Relaxed structures: Fd-3m LaRh2(111) on Fddd TiSi2(001)

3 cells of LaRh2(111) on 4 of TiSi2(001), with [11-2] along [110]; the film is strained by +2.3% and +1.7% in the plane and −1.7% along its normal. The learned potential PET-MAD placed the film on the substrate, for up to three pairs of terminations. DFT then relaxed up to 6 Å on each side of the interface, with the rest of the substrate held and the rest of the film rigid, and the same atoms of each slab alone.

The interface (18 La, 36 Rh, 48 Si and 24 Ti atoms), relaxed in r2SCAN+rVV10:
126
Lattice="9.513 0 0 4.7149 8.2623 0 0 0 38.4" pbc="T T F"
Si 2.381 1.488 6.828
Si 7.138 1.488 6.828
Si 4.732 2.642 6.83
Si 9.489 2.642 6.83
Ti 7.11 4.13 6.806
Ti 11.866 4.13 6.806
Si 4.739 5.619 6.828
Si 9.495 5.619 6.828
Si 7.09 6.773 6.83
Si 11.846 6.773 6.83
Ti 9.467 8.261 6.806
Ti 14.224 8.261 6.806
Ti 2.377 -0.001 8.909
Ti 7.134 -0.001 8.909
Si 4.777 1.376 8.937
Si 9.534 1.376 8.937
Si 2.334 2.752 8.936
Si 7.091 2.752 8.936
Ti 4.735 4.131 8.909
Ti 9.491 4.131 8.909
Si 7.135 5.507 8.937
Si 11.891 5.507 8.937
Si 4.692 6.883 8.936
Si 9.448 6.883 8.936
Si 1.158 0.661 11.042
Si 5.915 0.661 11.042
Ti 3.556 2.065 11.044
Ti 8.313 2.065 11.044
Si 5.951 3.47 11.042
Si 10.708 3.47 11.042
Si 3.515 4.792 11.042
Si 8.272 4.792 11.042
Ti 5.913 6.197 11.044
Ti 10.67 6.197 11.044
Si 8.309 7.601 11.042
Si 13.065 7.601 11.042
Ti 10.687 2.069 13.149
Ti 8.294 6.199 13.148
Si 3.552 0.655 13.158
Si 8.278 0.661 13.197
Ti 5.941 2.065 13.17
Si 3.596 3.451 13.173
Si 8.347 3.47 13.15
Si 5.879 4.801 13.162
Si 10.618 4.804 13.151
Ti 13.04 6.189 13.169
Si 5.904 7.603 13.165
Si 10.713 7.597 13.18
Si 2.382 1.345 15.234
Ti 7.109 4.085 15.246
Ti 11.866 4.167 15.235
Si 7.077 6.925 15.236
Ti 4.774 0.011 15.334
Si 7.169 1.437 15.331
Si 9.476 2.746 15.305
Si 4.773 5.513 15.316
Si 9.506 5.57 15.321
Si 11.824 6.826 15.323
Si 4.705 2.691 15.355
Ti 14.216 8.255 15.367
Si 2.339 2.697 17.167
Si 7.109 5.578 17.168
Ti 11.898 8.243 17.331
Ti 2.289 0.006 17.468
Si 7.277 2.753 17.543
Ti 4.842 4.064 17.488
Ti 9.585 4.206 17.469
Si 12.056 5.478 17.544
Si 4.646 1.284 17.614
Si 9.441 1.585 17.623
Si 4.677 6.691 17.608
Si 9.323 6.987 17.62
Rh 0.537 0.014 19.276
Rh 5.707 2.548 19.282
Rh 10.477 5.774 19.253
La 2.443 2.73 19.993
La 7.161 5.594 20.002
La 7.132 0.063 20.204
Rh 4.809 4.142 21.448
Rh 9.572 4.141 21.423
Rh 2.432 0.011 21.477
Rh 9.579 1.394 21.544
Rh 7.207 2.799 21.532
Rh 11.943 5.5 21.526
Rh 4.791 6.881 21.546
Rh 4.799 1.391 21.585
Rh 9.542 6.877 21.578
La 2.434 2.761 23.194
La 7.18 5.481 23.198
La 11.942 8.249 23.329
Rh 8.803 2.778 23.647
Rh 4.029 5.464 23.649
Rh 8.707 8.245 23.668
La 10.351 5.482 24.149
La 5.609 2.736 24.15
La 5.621 8.243 24.159
Rh 3.257 1.357 25.833
Rh 8.006 1.357 25.827
Rh 10.374 2.735 25.824
Rh 3.236 4.111 25.827
Rh 8 4.111 25.833
Rh 5.604 5.489 25.824
Rh 7.978 6.865 25.827
Rh 12.743 6.865 25.833
Rh 10.346 8.243 25.824
La 5.621 2.733 27.468
La 10.364 5.487 27.468
La 5.593 8.241 27.468
Rh 2.454 2.728 28.05
Rh 7.196 5.482 28.05
Rh 11.939 8.236 28.05
La 8.796 2.726 28.365
La 4.025 5.48 28.365
La 8.768 8.234 28.365
Rh 1.664 1.323 30.132
Rh 6.421 1.374 30.13
Rh 4.071 2.722 30.126
Rh 6.407 4.077 30.132
Rh 11.163 4.128 30.13
Rh 8.814 5.477 30.126
Rh 11.149 6.832 30.132
Rh 6.393 6.882 30.13
Rh 13.557 8.231 30.126
La 8.809 2.746 31.528
La 4.038 5.5 31.528
La 8.781 8.254 31.528

The strained slab of Fd-3m LaRh2(111) alone (18 La and 36 Rh atoms), relaxed in r2SCAN+rVV10:
54
Lattice="9.513 0 0 4.7149 8.2623 0 0 0 25.6" pbc="T T F"
Rh 5.72 8.023 6.748
Rh 5.258 2.782 6.755
Rh 10.509 5.828 6.753
La 2.78 2.806 7.004
La 6.94 5.888 6.976
La 11.732 7.976 6.996
Rh 9.56 1.42 8.715
Rh 7.18 2.787 8.737
Rh 9.549 4.161 8.737
Rh 2.454 0.029 8.896
Rh 4.799 1.396 8.896
Rh 4.791 4.202 8.868
Rh 11.939 5.541 8.898
Rh 4.773 6.901 8.899
Rh 9.511 6.943 8.864
La 7.234 0.07 10.41
La 2.374 2.768 10.411
La 7.215 5.466 10.395
Rh 8.785 2.753 10.911
Rh 4.036 0.005 11.006
Rh 4.012 5.513 11.008
La 5.609 2.762 11.474
La 10.358 5.519 11.473
La 5.593 8.254 11.478
Rh 5.625 0.005 13.131
Rh 3.252 1.381 13.14
Rh 8 1.381 13.134
Rh 10.368 2.759 13.131
Rh 3.23 4.135 13.134
Rh 7.994 4.135 13.14
Rh 5.598 5.513 13.131
Rh 7.973 6.89 13.134
Rh 12.737 6.889 13.14
La 0.872 0.003 14.775
La 5.615 2.757 14.775
La 10.358 5.511 14.775
Rh 2.448 2.752 15.357
Rh 7.191 5.506 15.357
Rh 11.933 8.261 15.357
La 8.79 2.75 15.672
La 4.019 5.504 15.672
La 8.762 8.258 15.672
Rh 1.658 1.348 17.439
Rh 6.415 1.398 17.437
Rh 4.066 2.747 17.433
Rh 6.401 4.102 17.439
Rh 11.158 4.152 17.437
Rh 8.808 5.501 17.433
Rh 6.387 6.906 17.437
Rh 11.143 6.856 17.439
Rh 13.551 8.255 17.433
La 4.06 0.016 18.835
La 8.803 2.77 18.835
La 4.032 5.524 18.835
